Relaxed structures: Pnnm CaCl2(010) on Fd-3m Si(100)

6 cells of CaCl2(010) on 10 of Si(100), with [100] along [01-2]; the film is strained by −2.1% and −2.3% in the plane and +2.7% along its normal. The learned potential PET-MAD placed the film on the substrate, for up to three pairs of terminations. DFT then relaxed up to 6 Å on each side of the interface, with the rest of the substrate held and the rest of the film rigid, and the same atoms of each slab alone.

The interface (36 Ca, 72 Cl, 20 H and 170 Si atoms), relaxed in r2SCAN+rVV10:
298
Lattice="3.8403 11.5209 0 -11.5209 3.8403 0 0 0 57.6" pbc="T T F"
H -1.918 1.66 6.92
H -9.598 5.5 6.92
H -5.758 5.5 6.92
H -1.918 5.5 6.92
H -9.598 9.34 6.92
H -5.758 9.34 6.92
H -1.917 9.34 6.92
H 1.923 9.34 6.92
H -5.758 13.18 6.92
H -1.918 13.18 6.92
H -9.606 3.691 8.07
H -5.766 3.691 8.07
H -1.926 3.691 8.07
H -9.606 7.531 8.07
H -5.766 7.531 8.07
H -1.926 7.531 8.07
H 1.915 7.531 8.07
H -5.766 11.371 8.07
H -1.926 11.371 8.07
H 1.915 11.371 8.07
Si -5.761 2.223 8.294
Si -1.921 2.223 8.294
Si -9.601 6.063 8.294
Si -5.761 6.063 8.294
Si -1.921 6.063 8.294
Si 1.92 6.063 8.294
Si -5.761 9.904 8.294
Si -1.921 9.904 8.294
Si 1.92 9.904 8.294
Si -5.761 13.744 8.294
Si -3.842 1.896 9.585
Si -0.001 1.895 9.585
Si -7.682 5.736 9.585
Si -3.842 5.736 9.585
Si -0.001 5.736 9.585
Si -7.682 9.576 9.585
Si -3.842 9.576 9.585
Si -0.001 9.576 9.585
Si -7.682 13.416 9.585
Si -3.842 13.416 9.585
Si -7.68 3.818 10.941
Si -3.84 3.818 10.941
Si 0 3.818 10.941
Si -7.68 7.658 10.941
Si -3.84 7.658 10.941
Si 0 7.658 10.941
Si -7.68 11.499 10.941
Si -3.84 11.498 10.941
Si 0 11.498 10.941
Si -7.68 15.339 10.941
Si -9.601 3.842 12.297
Si -5.761 3.842 12.297
Si -1.921 3.842 12.297
Si -9.601 7.683 12.297
Si -5.761 7.683 12.297
Si -1.921 7.683 12.297
Si 1.92 7.683 12.297
Si -5.761 11.523 12.297
Si -1.921 11.523 12.297
Si 1.92 11.523 12.297
Si -5.76 1.92 13.652
Si -1.92 1.92 13.652
Si -9.601 5.76 13.652
Si -5.76 5.76 13.652
Si -1.92 5.76 13.652
Si 1.92 5.76 13.652
Si -5.76 9.601 13.652
Si -1.92 9.601 13.652
Si 1.92 9.601 13.652
Si -5.76 13.441 13.652
Si -3.84 1.92 15.01
Si 0 1.92 15.01
Si -7.681 5.76 15.01
Si -3.84 5.76 15.01
Si 0 5.76 15.01
Si -7.681 9.601 15.01
Si -3.84 9.601 15.01
Si 0 9.601 15.01
Si -7.681 13.441 15.01
Si -3.84 13.441 15.01
Si 0 0 16.367
Si -7.681 3.84 16.367
Si -3.84 3.84 16.367
Si 0 3.84 16.367
Si -7.681 7.681 16.367
Si -3.84 7.681 16.367
Si 0 7.681 16.367
Si -7.681 11.521 16.367
Si -3.84 11.521 16.367
Si 0 11.521 16.367
Si -9.601 3.84 17.725
Si -5.76 3.84 17.725
Si -1.92 3.84 17.725
Si -9.601 7.681 17.725
Si -5.76 7.681 17.725
Si -1.92 7.681 17.725
Si 1.92 7.681 17.725
Si -5.76 11.521 17.725
Si -1.92 11.521 17.725
Si 1.92 11.521 17.725
Si -5.76 1.92 19.083
Si -1.92 1.92 19.083
Si -9.601 5.76 19.083
Si -5.76 5.76 19.083
Si -1.92 5.76 19.083
Si 1.92 5.76 19.083
Si -5.76 9.601 19.083
Si -1.92 9.601 19.083
Si 1.92 9.601 19.083
Si -5.76 13.441 19.083
Si -3.84 1.92 20.441
Si 0 1.92 20.441
Si -7.681 5.76 20.441
Si -3.84 5.76 20.441
Si 0 5.76 20.441
Si -7.681 9.601 20.441
Si -3.84 9.601 20.441
Si 0 9.601 20.441
Si -7.681 13.441 20.441
Si -3.84 13.441 20.441
Si 0 0 21.798
Si -7.681 3.84 21.798
Si -3.84 3.84 21.798
Si 0 3.84 21.798
Si -7.681 7.681 21.798
Si -3.84 7.681 21.798
Si 0 7.681 21.798
Si -7.681 11.521 21.798
Si -3.84 11.521 21.798
Si 0 11.521 21.798
Si -9.601 3.84 23.156
Si -5.76 3.84 23.156
Si -1.92 3.84 23.156
Si -9.601 7.681 23.156
Si -5.76 7.681 23.156
Si -1.92 7.681 23.156
Si 1.92 7.681 23.156
Si -5.76 11.521 23.156
Si -1.92 11.521 23.156
Si 1.92 11.521 23.156
Si -5.76 1.92 24.514
Si -1.92 1.92 24.514
Si -9.601 5.76 24.514
Si -5.76 5.76 24.514
Si -1.92 5.76 24.514
Si 1.92 5.76 24.514
Si -5.76 9.601 24.514
Si -1.92 9.601 24.514
Si 1.92 9.601 24.514
Si -5.76 13.441 24.514
Si -0.001 1.928 25.822
Si -3.838 5.792 25.827
Si -7.679 9.601 25.809
Si -0.003 9.616 25.82
Si -3.83 13.406 25.813
Si -3.844 1.919 25.927
Si -7.686 5.781 25.928
Si -0.012 5.762 25.936
Si -3.838 9.598 25.931
Si -7.688 13.439 25.924
Si -0.049 0.08 27.229
Si -7.707 3.751 27.191
Si -3.803 3.937 27.211
Si -0.041 7.776 27.229
Si -7.672 11.438 27.222
Si -0.005 3.759 27.255
Si -3.828 7.623 27.274
Si -7.711 7.785 27.265
Si -0.012 11.45 27.255
Si -3.832 11.579 27.255
Si -5.742 3.81 28.54
Si 1.891 7.635 28.543
Si -9.625 3.835 28.55
Si -1.932 3.774 28.634
Si -5.744 7.807 28.637
Si -5.746 11.422 28.611
Si -1.934 11.409 28.643
Si -9.632 7.738 28.658
Si -1.93 7.766 28.682
Si 1.88 11.631 28.657
Si -6.74 5.793 29.341
Si -5.014 1.876 29.686
Si -1.132 5.763 29.696
Si 2.591 9.605 29.658
Si -6.474 13.393 29.699
Si -9.037 5.716 29.815
Si 1.332 5.845 29.974
Si -2.591 1.959 30.078
Si -5.158 9.618 30.061
Si -2.539 9.611 30.122
Cl -2.333 13.51 31.556
Cl -2.15 5.718 31.713
Cl 1.989 9.601 31.743
Cl -5.91 13.335 31.76
Cl 0.647 3.708 32.184
Cl -6.973 6.702 32.338
Ca -8.602 9.08 32.506
Ca -0.45 8.629 32.657
Ca -4.224 10.345 32.75
Ca -9.563 5.345 32.793
Ca -1.79 3.025 32.87
Ca -5.736 4.397 32.993
Cl -0.473 0.884 33.824
Cl 1.233 6.877 33.933
Cl -2.766 8.348 33.993
Cl -4.122 2.616 34.142
Cl -7.996 3.694 34.13
Cl -6.461 9.701 34.098
Cl 0.294 10.411 34.8
Cl -3.382 11.809 34.883
Cl -9.122 7.285 34.957
Cl -1.493 4.644 35.105
Cl -7.253 12.955 35.103
Cl -5.296 5.841 35.219
Ca 2.753 11.008 36.098
Ca 0.869 5.366 36.193
Ca -2.946 6.652 36.199
Ca -6.782 7.929 36.183
Ca -1.043 12.392 36.159
Ca -4.96 13.632 36.203
Cl -2.519 1.587 37.273
Cl -6.359 2.867 37.273
Cl -10.2 4.147 37.273
Cl -0.599 7.347 37.273
Cl -4.439 8.628 37.273
Cl -8.279 9.908 37.273
Cl 0.361 3.828 38.384
Cl -3.479 5.108 38.384
Cl -7.32 6.388 38.384
Cl 2.281 9.589 38.384
Cl -1.559 10.869 38.384
Cl -5.399 12.149 38.384
Ca -2.014 3.107 39.488
Ca -5.854 4.388 39.488
Ca -9.694 5.668 39.488
Ca -0.094 8.868 39.488
Ca -3.934 10.148 39.488
Ca -7.774 11.428 39.488
Cl -0.549 1.101 40.59
Cl -4.39 2.381 40.59
Cl -8.23 3.661 40.59
Cl 1.371 6.861 40.59
Cl -2.47 8.141 40.59
Cl -6.31 9.421 40.59
Cl -1.51 4.62 41.711
Cl -5.351 5.9 41.711
Cl -9.191 7.18 41.711
Cl 0.41 10.381 41.711
Cl -3.431 11.661 41.711
Cl -7.271 12.941 41.711
Ca 0.866 5.347 42.813
Ca -2.974 6.627 42.813
Ca -6.815 7.907 42.813
Ca 2.786 11.107 42.813
Ca -1.054 12.387 42.813
Ca -4.895 13.668 42.813
Cl -2.519 1.587 43.919
Cl -6.359 2.867 43.919
Cl -10.2 4.147 43.919
Cl -0.599 7.347 43.919
Cl -4.439 8.628 43.919
Cl -8.279 9.908 43.919
Cl 0.361 3.828 45.029
Cl -3.479 5.108 45.029
Cl -7.32 6.388 45.029
Cl 2.281 9.589 45.029
Cl -1.559 10.869 45.029
Cl -5.399 12.149 45.029
Ca -2.014 3.104 46.125
Ca -5.855 4.384 46.125
Ca -9.695 5.664 46.125
Ca -0.094 8.864 46.125
Ca -3.934 10.145 46.125
Ca -7.775 11.425 46.125
Cl -0.577 1.013 47.119
Cl -4.418 2.293 47.119
Cl -8.258 3.573 47.119
Cl 1.343 6.774 47.119
Cl -2.498 8.054 47.119
Cl -6.338 9.334 47.119
Cl -1.553 4.472 48.435
Cl -5.393 5.752 48.435
Cl -9.234 7.032 48.435
Cl 0.367 10.233 48.435
Cl -3.473 11.513 48.435
Cl -7.313 12.793 48.435
Ca 0.884 5.38 49.386
Ca -2.956 6.66 49.386
Ca -6.797 7.94 49.386
Ca 2.804 11.14 49.386
Ca -1.036 12.42 49.386
Ca -4.876 13.7 49.386
Cl -2.624 1.254 50.713
Cl -6.464 2.534 50.713
Cl -10.305 3.814 50.713
Cl -0.704 7.014 50.713
Cl -4.544 8.294 50.713
Cl -8.384 9.574 50.713

The strained slab of Pnnm CaCl2(010) alone (36 Ca and 72 Cl atoms), relaxed in r2SCAN+rVV10:
108
Lattice="3.8403 11.5209 0 -11.5209 3.8403 0 0 0 33.6" pbc="T T F"
Cl -0.047 3.933 7.247
Cl 1.88 9.69 7.248
Cl -1.964 10.972 7.246
Cl -5.806 12.248 7.245
Cl -3.888 5.214 7.251
Cl -7.729 6.493 7.251
Ca -2.306 3.563 8.556
Ca -6.145 4.842 8.559
Ca -9.986 6.121 8.556
Ca -0.38 9.325 8.557
Ca -4.221 10.6 8.553
Ca -8.062 11.879 8.557
Cl -0.903 1.369 9.5
Cl -4.744 2.648 9.498
Cl -8.582 3.929 9.502
Cl 1.021 7.13 9.501
Cl -2.817 8.409 9.499
Cl -6.657 9.688 9.502
Cl -1.842 4.953 10.825
Cl -5.681 6.232 10.827
Cl -9.522 7.513 10.823
Cl 0.076 10.712 10.827
Cl -3.761 11.992 10.823
Cl -7.602 13.274 10.822
Ca 0.562 5.763 11.815
Ca -3.277 7.044 11.815
Ca -7.118 8.323 11.815
Ca 2.483 11.523 11.815
Ca -1.358 12.804 11.815
Ca -5.198 14.083 11.815
Cl -2.823 2.006 12.915
Cl -6.663 3.286 12.915
Cl -10.504 4.566 12.915
Cl -0.903 7.766 12.915
Cl -4.743 9.046 12.915
Cl -8.583 10.326 12.915
Cl 0.057 4.247 14.025
Cl -3.783 5.527 14.025
Cl -7.624 6.807 14.025
Cl 1.977 10.007 14.025
Cl -1.863 11.287 14.025
Cl -5.704 12.567 14.025
Ca -2.318 3.526 15.13
Ca -6.158 4.806 15.13
Ca -9.998 6.086 15.13
Ca -0.398 9.286 15.13
Ca -4.238 10.566 15.13
Ca -8.078 11.847 15.13
Cl -0.854 1.519 16.232
Cl -4.694 2.799 16.232
Cl -8.534 4.079 16.232
Cl 1.067 7.28 16.232
Cl -2.774 8.56 16.232
Cl -6.614 9.84 16.232
Cl -1.814 5.039 17.353
Cl -5.655 6.319 17.353
Cl -9.495 7.599 17.353
Cl 0.106 10.799 17.353
Cl -3.735 12.079 17.353
Cl -7.575 13.36 17.353
Ca 0.562 5.765 18.454
Ca -3.278 7.046 18.454
Ca -7.119 8.326 18.454
Ca 2.482 11.526 18.454
Ca -1.358 12.806 18.454
Ca -5.199 14.086 18.454
Cl -2.823 2.006 19.561
Cl -6.663 3.286 19.561
Cl -10.504 4.566 19.561
Cl -0.903 7.766 19.561
Cl -4.743 9.046 19.561
Cl -8.583 10.326 19.561
Cl 0.057 4.247 20.671
Cl -3.783 5.527 20.671
Cl -7.624 6.807 20.671
Cl 1.977 10.007 20.671
Cl -1.863 11.287 20.671
Cl -5.704 12.567 20.671
Ca -2.318 3.523 21.767
Ca -6.159 4.803 21.767
Ca -9.999 6.083 21.767
Ca -0.398 9.283 21.767
Ca -4.239 10.563 21.767
Ca -8.079 11.843 21.767
Cl -0.882 1.432 22.761
Cl -4.722 2.712 22.761
Cl -8.562 3.992 22.761
Cl 1.039 7.192 22.761
Cl -2.802 8.472 22.761
Cl -6.642 9.752 22.761
Cl -1.857 4.891 24.077
Cl -5.697 6.171 24.077
Cl -9.538 7.451 24.077
Cl 0.063 10.651 24.077
Cl -3.777 11.931 24.077
Cl -7.617 13.211 24.077
Ca 0.58 5.798 25.028
Ca -3.26 7.078 25.028
Ca -7.101 8.358 25.028
Ca 2.5 11.559 25.028
Ca -1.34 12.839 25.028
Ca -5.181 14.119 25.028
Cl -2.928 1.672 26.355
Cl -6.768 2.952 26.355
Cl -10.609 4.232 26.355
Cl -1.008 7.433 26.355
Cl -4.848 8.713 26.355
Cl -8.689 9.993 26.355
